Relaxed structures: In0.875Ga0.125As0.4375P0.5625/In0.0625Al0.9375As on InP(001)

Each layer is strained to the substrate's lattice, and an alloy is one quasirandom cell.

A superlattice of the two layers (Al22As35Ga2In24P13), relaxed in r2SCAN:
96
Lattice="8.3226 0 0 0 8.3226 0 0 0 34.3317" pbc="T T T"
In 4.201 0.007 0.669
In 8.279 8.319 0.689
In 0.001 4.17 0.789
In 4.161 4.159 0.777
As 2.088 0 2.19
P 6.23 0.007 2.189
P 2.1 4.172 2.261
P 6.225 4.16 2.255
In 2.106 2.099 3.733
In 6.215 2.058 3.704
In 6.186 6.271 3.686
In 2.144 6.236 3.753
As 8.318 2.085 5.245
As 8.304 6.238 5.193
As 4.163 1.982 5.339
P 4.188 6.339 5.273
In 4.187 4.231 6.718
Ga 4.192 8.241 6.718
In 8.298 4.184 6.778
In 8.3 8.299 6.765
P 6.127 8.298 8.111
P 6.224 4.174 8.212
As 2.191 8.204 8.197
As 2.099 4.273 8.298
In 6.172 2.054 9.595
In 6.224 6.26 9.647
In 2.142 2.049 9.68
Ga 2.102 6.266 9.728
P 0.082 6.263 11.033
As 8.294 2.063 11.128
P 4.081 6.251 11.064
P 4.185 2.072 11.161
In 0.013 4.235 12.598
In 4.152 4.189 12.557
In 4.185 8.296 12.581
In 8.293 8.251 12.622
P 6.219 4.204 14.035
P 2.108 4.187 14.06
As 2.094 8.306 14.135
P 6.223 8.283 14.103
In 6.216 2.107 15.491
In 2.106 2.153 15.575
In 2.153 6.178 15.636
In 6.172 6.217 15.593
As 8.298 2.196 17.065
As 8.311 6.129 17.086
As 4.185 2.091 17.162
P 4.175 6.227 17.196
In 8.32 0.005 18.487
Al 4.175 4.198 18.485
Al 8.308 4.16 18.515
Al 4.166 8.28 18.462
As 2.089 4.164 19.85
As 6.233 4.166 19.877
As 2.187 8.319 19.923
As 6.138 8.317 19.933
Al 2.105 2.093 21.23
Al 6.219 2.09 21.24
Al 2.096 6.228 21.237
Al 6.228 6.232 21.251
As 0.003 2.077 22.568
As 4.159 2.089 22.609
As 0.004 6.244 22.582
As 4.158 6.233 22.609
Al 0.002 0.003 23.941
Al 0.002 4.158 23.935
Al 4.16 4.161 23.945
Al 4.159 0 23.951
As 2.079 0.001 25.306
As 6.244 0.001 25.305
As 2.09 4.161 25.285
As 6.233 4.161 25.282
Al 2.096 2.092 26.646
Al 6.227 2.093 26.646
Al 2.096 6.231 26.645
Al 6.227 6.23 26.645
As 0.001 2.173 27.947
As 0.001 6.151 27.945
As 4.161 2.077 28.032
As 4.161 6.247 28.032
In 0 0 29.407
Al 4.162 0.002 29.411
Al 0.003 4.163 29.384
Al 4.158 4.162 29.389
As 6.244 4.163 30.739
As 2.078 4.163 30.756
As 2.177 0.001 30.865
As 6.146 0.002 30.865
Al 6.234 2.119 32.146
Al 6.229 6.208 32.144
Al 2.089 2.108 32.158
Al 2.094 6.217 32.158
As 4.167 2.125 33.479
As 8.317 2.111 33.479
As 4.168 6.202 33.488
As 8.316 6.215 33.468
